Relaxed structures: GeH on Bi2Te3

In the stack, the two sheets are strained by up to about 3% to share a cell.

The stack (Bi14Ge18H18Te21), relaxed in r2SCAN+rVV10:
71
Lattice="11.7825 0 0 -5.8913 10.204 0 0 0 28.2184" pbc="T T F"
Te 0 0 7.048
Te 7.574 1.457 7.049
Te 3.366 2.915 7.048
Te -0.841 4.373 7.049
Te 6.733 5.831 7.048
Te 2.524 7.29 7.049
Te -1.683 8.745 7.049
Bi 5.051 0.974 8.733
Bi 0.842 2.43 8.732
Bi 8.414 3.887 8.734
Bi 4.21 5.344 8.734
Bi -0.001 6.802 8.733
Bi -4.208 8.26 8.733
Bi 3.367 9.717 8.732
Te 2.524 0.484 10.781
Te 10.1 1.944 10.78
Te 5.891 3.401 10.772
Te 1.684 4.86 10.78
Te -2.523 6.316 10.779
Te 5.049 7.776 10.777
Te 0.841 9.232 10.782
Bi 7.573 1.458 12.826
Bi 3.371 2.916 12.824
Bi -0.843 4.378 12.824
Bi 6.731 5.83 12.827
Bi 2.522 7.286 12.828
Bi -1.681 8.746 12.829
Bi 5.891 10.201 12.817
Te 5.051 0.967 14.519
Te 0.852 2.428 14.495
Te 8.417 3.895 14.517
Te 4.209 5.344 14.521
Te 0.004 6.804 14.522
Te -4.215 8.25 14.509
Te 3.356 9.726 14.506
H 0.303 2.438 17.399
H 4.234 2.442 17.384
H 8.164 2.43 17.385
H -1.657 5.837 17.378
H 2.271 5.839 17.38
H 6.205 5.839 17.38
H -3.613 9.248 17.391
H 0.311 9.239 17.38
H 4.246 9.236 17.395
Ge 0.306 2.439 18.934
Ge 4.236 2.44 18.922
Ge 8.165 2.435 18.922
Ge -1.655 5.837 18.916
Ge 2.272 5.839 18.918
Ge 6.203 5.84 18.918
Ge -3.616 9.243 18.928
Ge 0.311 9.239 18.918
Ge 4.241 9.239 18.932
Ge 0.31 0.171 19.701
Ge 4.239 0.17 19.695
Ge 8.166 0.169 19.695
Ge -1.656 3.573 19.696
Ge 2.271 3.574 19.696
Ge 6.203 3.573 19.693
Ge -3.616 6.972 19.692
Ge 0.308 6.971 19.691
Ge 4.237 6.971 19.694
H 0.311 0.169 21.237
H 4.241 0.171 21.232
H 8.164 0.169 21.232
H -1.658 3.575 21.233
H 2.274 3.574 21.233
H 6.202 3.572 21.23
H -3.617 6.972 21.229
H 0.309 6.972 21.228
H 4.237 6.968 21.231
